Relaxed structures from a DFT study of interstitial H at the P core of the 90° Shockley partial in InP (F-43m)

They can include metastable forms and reference structures, such as a clean host or a free molecule. Learned potentials proposed many of the starting structures, and made any amorphous part.

The defect in the dipole's cell (HIn288P288, charge +1), relaxed in r2SCAN:
577
Lattice="20.4103 -20.5032 0.021 22.9027 20.5032 -0.0398 0 0 16.707" pbc="T T T"
P 11.417 -10.672 0.017
P 21.137 -7.263 0.002
P 28.301 -7.268 0.003
In 8.952 -6.36 0.015
In 23.546 -6.401 0.001
In 30.7 -6.442 0.027
P 37.711 -3.953 0.019
P 30.783 -3.871 0.016
P 8.854 -3.808 0.014
P 23.694 -3.839 -0.004
In 3.966 -2.974 0.007
In 18.929 -2.988 -0.004
In 26.098 -2.967 -0.008
In 1.112 0.428 0.006
In 8.185 0.408 0.034
P 36.918 2.925 0.022
P 22.062 2.987 -0.012
In 17.37 3.898 -0.006
In 24.47 3.868 -0.012
In 39.327 3.855 -0.013
P 17.438 6.441 0.004
P 24.589 6.422 -0.009
P 31.879 6.36 0.023
In 19.827 7.279 -0.006
In 26.999 7.282 0.006
In 34.311 7.251 -0.01
P 12.646 9.787 -0.013
P 19.84 9.829 0.005
P 27.049 9.837 -0.008
In 15.04 10.616 0.033
In 22.232 10.694 -0.009
In 29.465 10.701 0.008
P 22.184 13.25 -0.012
P 29.439 13.257 -0.016
In 17.399 14.003 0.005
In 24.587 14.108 -0.021
P 24.458 16.663 -0.036
In 19.652 17.483 -0.022
P 3.535 -0.438 0.067
P 15.009 13.166 0.092
In 14.542 0.592 0.195
In 31.79 3.795 0.18
In 33.193 -3.147 0.327
P 33.95 -0.686 0.982
In 12.052 0.596 1.462
P 36.035 -0.661 1.776
P 12.755 -3.718 1.927
In 12.675 -6.294 2.028
P 30.056 -0.5 2.007
In 25.379 0.444 1.994
P 11.42 3.038 2.012
In 6.754 3.897 2.031
In 13.781 3.94 2.045
In 9.062 7.278 2.029
P 17.64 -17.511 2.104
In 20.049 -16.645 2.101
P 19.914 -14.093 2.092
P 27.08 -14.06 2.066
In 15.038 -13.261 2.096
In 22.322 -13.24 2.091
P 15.037 -10.685 2.091
P 22.286 -10.683 2.088
P 29.445 -10.682 2.078
In 31.856 -9.908 2.09
In 10.216 -9.758 2.111
In 17.467 -9.822 2.094
In 24.685 -9.822 2.089
P 31.845 -7.367 2.097
P 17.518 -7.257 2.098
P 24.72 -7.266 2.087
P 10.233 -7.175 2.099
In 19.945 -6.405 2.092
In 27.119 -6.426 2.087
P 27.227 -3.865 2.078
P 5.224 -3.81 2.106
P 20.099 -3.845 2.096
In 36.535 -3.175 2.124
In 22.521 -2.97 2.08
In 29.622 -3.046 2.099
In 7.648 -2.91 2.14
In 15.281 -2.928 2.058
P 15.905 -0.442 2.116
P 22.943 -0.429 2.057
In 4.785 0.434 2.131
In 18.276 0.423 2.106
In 40.862 0.444 2.054
P 4.39 2.978 2.071
P 18.5 2.98 2.081
P 25.696 2.992 2.059
In 35.556 3.729 2.088
In 28.139 3.833 2.077
In 20.889 3.852 2.082
P 35.51 6.32 2.065
P 20.999 6.408 2.085
P 28.238 6.397 2.074
P 13.836 6.473 2.081
In 30.668 7.25 2.125
In 16.24 7.258 2.093
In 23.394 7.283 2.083
P 16.243 9.804 2.118
P 23.433 9.841 2.081
P 30.705 9.826 2.088
In 18.634 10.652 2.096
In 25.84 10.707 2.08
P 18.59 13.204 2.104
P 25.811 13.265 2.071
In 20.973 14.081 2.08
In 28.226 14.136 2.075
P 20.846 16.637 2.068
In 23.232 17.51 2.054
P 22.851 20.056 2.052
In 34.233 -6.574 2.236
P 7.238 -0.374 2.252
P 33.035 2.882 2.256
P 34.188 -4.039 2.442
In 32.351 0.414 2.669
P 12.318 -0.418 3.853
In 28.827 0.425 4.037
In 37.099 0.415 4.011
P 13.862 -7.181 4.149
In 11.646 -2.882 4.086
P 26.445 -0.441 4.129
P 39.573 -0.443 4.067
P 14.916 2.971 4.118
P 7.873 3.106 4.142
In 39.294 3.839 4.135
In 10.263 3.939 4.111
In 24.49 3.86 4.15
P 10.253 6.481 4.12
P 24.442 16.651 4.146
In 19.648 17.519 4.144
P 21.232 -17.518 4.187
In 23.633 -16.659 4.186
P 16.277 -14.106 4.178
P 23.506 -14.105 4.179
In 25.902 -13.251 4.172
In 18.701 -13.246 4.178
P 11.421 -10.676 4.19
P 18.677 -10.687 4.176
P 25.853 -10.699 4.175
In 28.25 -9.875 4.17
In 13.837 -9.762 4.169
In 21.092 -9.831 4.176
P 21.14 -7.273 4.174
P 28.249 -7.331 4.176
In 30.661 -6.599 4.19
In 16.314 -6.363 4.182
In 23.544 -6.405 4.172
In 9.031 -6.23 4.189
P 30.644 -4.072 4.171
P 37.718 -3.92 4.228
P 16.433 -3.801 4.189
P 23.686 -3.848 4.167
P 9.068 -3.627 4.197
In 3.941 -2.983 4.184
In 18.899 -2.966 4.178
In 26.089 -2.989 4.163
P 3.542 -0.443 4.176
P 19.361 -0.435 4.234
In 1.141 0.435 4.157
In 14.713 0.399 4.192
In 21.788 0.434 4.176
P 29.352 2.947 4.174
P 22.079 2.986 4.162
P 36.852 2.962 4.153
In 17.302 3.828 4.16
P 17.403 6.386 4.18
P 24.611 6.421 4.16
P 31.878 6.356 4.231
In 19.795 7.246 4.171
In 34.309 7.245 4.157
In 12.65 7.284 4.169
In 27.025 7.29 4.158
P 12.639 9.825 4.177
P 19.826 9.801 4.18
P 27.077 9.856 4.159
In 15.051 10.599 4.219
In 22.217 10.678 4.169
In 29.497 10.742 4.165
P 22.176 13.234 4.167
P 29.509 13.32 4.154
In 17.4 14.027 4.2
In 24.575 14.098 4.157
In 31.84 3.779 4.327
P 15.033 13.138 4.281
In 8.361 0.589 4.38
In 32.932 -3.138 4.5
P 32.253 -0.641 5.138
In 10.845 0.589 5.652
P 30.172 -0.633 5.95
In 29.582 -3.13 6.242
P 36.126 -0.507 6.154
In 40.826 0.431 6.156
In 25.355 0.459 6.244
P 11.427 3.038 6.175
P 25.68 3.005 6.246
In 20.873 3.839 6.241
In 13.817 3.855 6.222
In 28.113 3.861 6.227
P 13.831 6.412 6.24
P 35.557 6.407 6.245
In 9.065 7.275 6.221
In 23.391 7.272 6.243
In 25.836 10.692 6.243
P 25.803 13.248 6.241
In 28.214 14.119 6.231
P 20.841 16.65 6.235
In 23.228 17.524 6.232
P 22.853 20.073 6.198
P 17.599 -17.52 6.267
In 20.021 -16.66 6.27
P 19.903 -14.104 6.269
P 27.081 -14.065 6.275
In 22.313 -13.251 6.268
In 15.076 -13.216 6.264
P 15.054 -10.653 6.253
P 22.277 -10.692 6.267
P 29.449 -10.68 6.262
In 31.853 -9.881 6.291
In 10.216 -9.755 6.273
In 17.483 -9.812 6.262
In 24.676 -9.831 6.26
P 17.531 -7.254 6.255
P 24.706 -7.276 6.263
P 31.845 -7.338 6.303
P 10.232 -7.173 6.274
In 27.108 -6.454 6.266
In 19.955 -6.404 6.261
In 12.674 -6.295 6.261
P 27.19 -3.898 6.262
P 5.204 -3.836 6.261
P 20.106 -3.849 6.255
P 12.743 -3.714 6.268
In 36.511 -3.059 6.289
In 22.528 -2.979 6.257
In 7.617 -2.916 6.263
In 15.249 -2.912 6.299
P 6.994 -0.43 6.315
P 22.954 -0.44 6.261
In 4.627 0.427 6.299
In 18.116 0.429 6.306
P 4.384 2.984 6.26
P 18.473 2.974 6.252
In 35.644 3.85 6.276
In 6.758 3.889 6.258
P 20.994 6.398 6.255
P 28.227 6.42 6.252
In 16.226 7.237 6.273
In 30.653 7.28 6.286
P 16.242 9.786 6.304
P 23.43 9.829 6.252
P 30.699 9.85 6.26
In 18.633 10.639 6.27
P 18.599 13.191 6.277
In 20.974 14.091 6.253
In 34.237 -6.535 6.377
P 15.657 -0.376 6.416
P 33.224 2.933 6.408
P 34.192 -3.986 6.502
In 33.847 0.456 6.83
P 10.574 -0.434 8.028
In 29.123 0.434 8.184
In 37.366 0.4 8.183
In 25.894 -13.201 8.347
P 25.872 -10.652 8.35
In 13.848 -9.793 8.347
In 28.276 -9.822 8.347
P 13.896 -7.226 8.326
In 16.338 -6.393 8.348
P 16.485 -3.841 8.344
P 23.695 -3.839 8.349
In 18.929 -2.987 8.349
In 26.101 -2.965 8.343
In 11.274 -2.899 8.259
P 19.361 -0.454 8.343
P 39.749 -0.456 8.288
P 26.643 -0.434 8.258
In 21.761 0.437 8.325
P 36.873 2.936 8.348
P 7.932 2.983 8.324
P 22.051 2.987 8.335
P 29.377 2.98 8.297
P 14.996 3.105 8.335
In 10.291 3.894 8.276
In 17.37 3.897 8.348
In 24.454 3.872 8.315
In 39.295 3.854 8.327
P 10.252 6.442 8.302
P 24.588 6.425 8.338
In 12.653 7.247 8.327
In 19.827 7.278 8.347
In 27 7.283 8.331
In 34.303 7.269 8.325
P 12.646 9.79 8.342
P 27.047 9.839 8.338
In 22.234 10.694 8.343
In 29.457 10.718 8.333
P 22.187 13.25 8.341
P 29.438 13.271 8.33
In 24.589 14.109 8.331
P 24.46 16.664 8.318
In 19.643 17.49 8.329
P 21.22 -17.521 8.358
In 23.618 -16.656 8.362
P 16.283 -14.091 8.356
P 23.51 -14.098 8.357
In 18.707 -13.236 8.359
P 11.417 -10.658 8.367
P 18.676 -10.676 8.356
In 21.092 -9.823 8.355
P 21.138 -7.263 8.355
P 28.303 -7.265 8.356
In 8.954 -6.356 8.365
In 23.547 -6.401 8.354
In 30.703 -6.437 8.379
P 30.784 -3.866 8.365
P 37.698 -3.936 8.364
P 8.855 -3.805 8.367
In 3.968 -2.973 8.359
P 3.535 -0.438 8.421
In 1.112 0.428 8.359
In 8.186 0.409 8.388
In 31.852 3.789 8.398
P 17.439 6.439 8.359
P 31.877 6.371 8.375
P 19.843 9.827 8.359
In 15.04 10.621 8.389
P 15.007 13.172 8.449
In 17.394 14.017 8.356
In 14.542 0.592 8.548
In 33.184 -3.088 8.657
P 33.938 -0.605 9.278
In 12.053 0.597 9.817
P 36.012 -0.634 10.11
P 12.756 -3.714 10.28
In 25.377 0.437 10.336
P 17.63 -17.51 10.44
In 20.043 -16.646 10.448
P 19.913 -14.094 10.445
P 27.081 -14.058 10.42
In 15.051 -13.253 10.445
In 22.322 -13.24 10.444
P 15.039 -10.679 10.444
P 22.286 -10.683 10.441
P 29.447 -10.678 10.431
In 31.857 -9.901 10.444
In 17.47 -9.819 10.446
In 24.686 -9.822 10.442
P 24.721 -7.266 10.44
In 19.946 -6.404 10.445
In 27.12 -6.425 10.44
In 12.678 -6.289 10.38
P 27.227 -3.863 10.432
P 20.099 -3.845 10.45
In 22.521 -2.971 10.433
In 15.282 -2.926 10.411
P 30.062 -0.503 10.351
P 22.941 -0.43 10.409
In 40.855 0.444 10.398
P 4.391 2.979 10.425
P 11.422 3.039 10.367
P 18.5 2.979 10.435
P 25.654 2.991 10.397
In 28.07 3.845 10.358
In 35.565 3.76 10.428
In 6.755 3.898 10.385
In 13.782 3.94 10.4
In 20.888 3.853 10.433
P 35.516 6.339 10.401
P 21 6.408 10.437
P 28.227 6.409 10.415
P 13.837 6.474 10.435
In 9.063 7.281 10.383
In 16.242 7.259 10.447
In 23.394 7.284 10.43
In 30.635 7.332 10.413
P 23.435 9.841 10.434
P 30.695 9.883 10.428
In 18.635 10.654 10.447
In 25.841 10.708 10.427
P 25.812 13.266 10.424
In 20.974 14.083 10.432
In 28.226 14.138 10.427
P 20.843 16.639 10.416
In 23.23 17.511 10.405
P 22.845 20.057 10.403
In 10.224 -9.745 10.46
P 31.844 -7.359 10.451
P 17.519 -7.255 10.451
P 10.235 -7.165 10.453
P 5.225 -3.809 10.46
In 36.52 -3.153 10.466
In 29.624 -3.053 10.45
In 7.649 -2.909 10.494
P 15.905 -0.441 10.47
In 4.786 0.434 10.485
In 18.277 0.423 10.46
P 16.244 9.805 10.472
P 18.59 13.206 10.45
In 34.226 -6.545 10.583
P 7.238 -0.373 10.606
P 33.025 2.887 10.569
P 34.169 -4.001 10.776
In 32.349 0.41 11.025
P 12.318 -0.417 12.208
In 31.492 4.062 12.168
In 11.647 -2.881 12.441
P 39.573 -0.444 12.417
In 28.829 0.39 12.376
In 37.096 0.404 12.35
P 21.229 -17.518 12.535
In 23.631 -16.658 12.537
P 16.277 -14.107 12.531
P 23.506 -14.105 12.532
In 18.703 -13.245 12.532
In 25.902 -13.25 12.526
P 11.422 -10.668 12.545
P 18.677 -10.687 12.53
P 25.854 -10.697 12.528
In 28.251 -9.871 12.524
In 13.842 -9.757 12.523
In 21.093 -9.831 12.53
P 21.14 -7.273 12.528
P 28.251 -7.326 12.53
P 13.863 -7.177 12.503
In 30.663 -6.592 12.546
In 16.315 -6.362 12.536
In 23.545 -6.405 12.526
In 9.033 -6.228 12.546
P 30.651 -4.061 12.529
P 16.433 -3.8 12.543
P 23.686 -3.847 12.52
In 3.941 -2.985 12.538
In 18.899 -2.966 12.531
In 26.089 -2.991 12.518
P 3.54 -0.444 12.529
P 26.438 -0.437 12.481
In 1.138 0.435 12.507
In 14.714 0.4 12.546
In 21.787 0.434 12.529
P 14.918 2.972 12.473
P 22.075 2.986 12.517
P 29.233 2.959 12.502
P 36.865 2.954 12.48
P 7.873 3.106 12.495
In 17.305 3.828 12.515
In 39.312 3.839 12.481
In 10.264 3.939 12.465
In 24.481 3.864 12.506
P 17.405 6.386 12.533
P 24.606 6.423 12.512
P 10.254 6.482 12.473
In 19.797 7.246 12.525
In 12.65 7.286 12.522
In 27.015 7.299 12.502
In 34.351 7.257 12.497
P 12.639 9.827 12.529
P 19.828 9.801 12.531
P 27.074 9.861 12.512
In 22.219 10.677 12.523
In 29.49 10.753 12.528
P 22.176 13.234 12.519
P 29.508 13.328 12.511
In 17.399 14.028 12.544
In 24.576 14.097 12.511
P 24.441 16.65 12.498
In 19.646 17.517 12.493
P 37.715 -3.92 12.561
P 9.068 -3.626 12.552
P 19.36 -0.435 12.588
P 31.855 6.497 12.562
In 15.048 10.609 12.567
P 15.028 13.15 12.624
In 8.361 0.589 12.734
In 32.937 -3.124 12.858
P 32.267 -0.615 13.512
H 32.722 2.742 13.844
In 10.845 0.589 14.006
P 30.18 -0.616 14.312
P 36.183 -0.543 14.513
In 40.827 0.428 14.508
P 11.427 3.038 14.529
P 22.855 20.072 14.55
P 17.604 -17.522 14.619
In 20.026 -16.661 14.622
P 19.903 -14.104 14.623
P 27.08 -14.065 14.628
In 22.314 -13.25 14.622
In 15.081 -13.218 14.62
P 15.053 -10.655 14.607
P 22.277 -10.692 14.621
P 29.448 -10.68 14.615
In 31.852 -9.882 14.644
In 10.219 -9.758 14.635
In 17.484 -9.813 14.616
In 24.677 -9.83 14.613
P 17.53 -7.255 14.609
P 24.708 -7.274 14.617
P 10.232 -7.176 14.63
In 27.11 -6.451 14.62
In 19.955 -6.405 14.615
In 12.674 -6.295 14.616
P 27.196 -3.893 14.618
P 5.203 -3.839 14.617
P 20.105 -3.85 14.608
P 12.743 -3.714 14.622
In 29.588 -3.122 14.6
In 36.535 -3.09 14.646
In 22.527 -2.979 14.611
In 7.616 -2.916 14.618
P 22.951 -0.44 14.615
In 25.352 0.457 14.602
P 4.381 2.984 14.612
P 18.477 2.975 14.608
P 25.67 3.004 14.604
In 20.878 3.839 14.602
In 35.769 3.844 14.63
In 6.756 3.888 14.611
In 13.817 3.855 14.576
In 28.084 3.89 14.613
P 13.831 6.412 14.592
P 20.995 6.398 14.61
P 28.206 6.436 14.609
P 35.557 6.393 14.6
In 16.225 7.24 14.623
In 9.065 7.275 14.574
In 23.393 7.271 14.602
P 23.43 9.829 14.608
P 30.697 9.858 14.622
In 18.633 10.639 14.62
In 25.837 10.69 14.604
P 18.597 13.19 14.623
P 25.802 13.247 14.596
In 20.974 14.089 14.605
In 28.215 14.115 14.594
P 20.84 16.649 14.585
In 23.227 17.522 14.583
P 31.846 -7.338 14.657
In 34.238 -6.536 14.727
In 15.25 -2.912 14.653
P 6.992 -0.431 14.668
In 4.625 0.427 14.652
In 18.117 0.429 14.661
In 30.619 7.296 14.682
P 16.241 9.789 14.652
P 15.658 -0.376 14.77
P 34.201 -3.987 14.854
P 33.421 2.807 15.086
In 33.91 0.293 15.276
P 10.573 -0.436 16.381
In 11.273 -2.901 16.613
P 39.768 -0.463 16.648
P 26.634 -0.435 16.616
In 29.111 0.424 16.554
In 37.387 0.386 16.556
In 10.29 3.893 16.629
P 21.219 -17.521 16.713
In 23.617 -16.657 16.716
P 16.283 -14.092 16.713
P 23.509 -14.098 16.71
In 18.706 -13.234 16.713
In 25.894 -13.202 16.7
P 18.676 -10.675 16.711
P 25.871 -10.653 16.703
In 13.846 -9.798 16.704
In 21.092 -9.823 16.709
In 28.275 -9.824 16.701
P 13.895 -7.231 16.68
In 16.336 -6.395 16.703
P 16.485 -3.843 16.698
P 19.362 -0.454 16.697
In 21.762 0.438 16.682
P 7.93 2.982 16.676
P 29.356 2.971 16.655
P 14.996 3.105 16.688
P 10.251 6.44 16.655
In 12.652 7.244 16.679
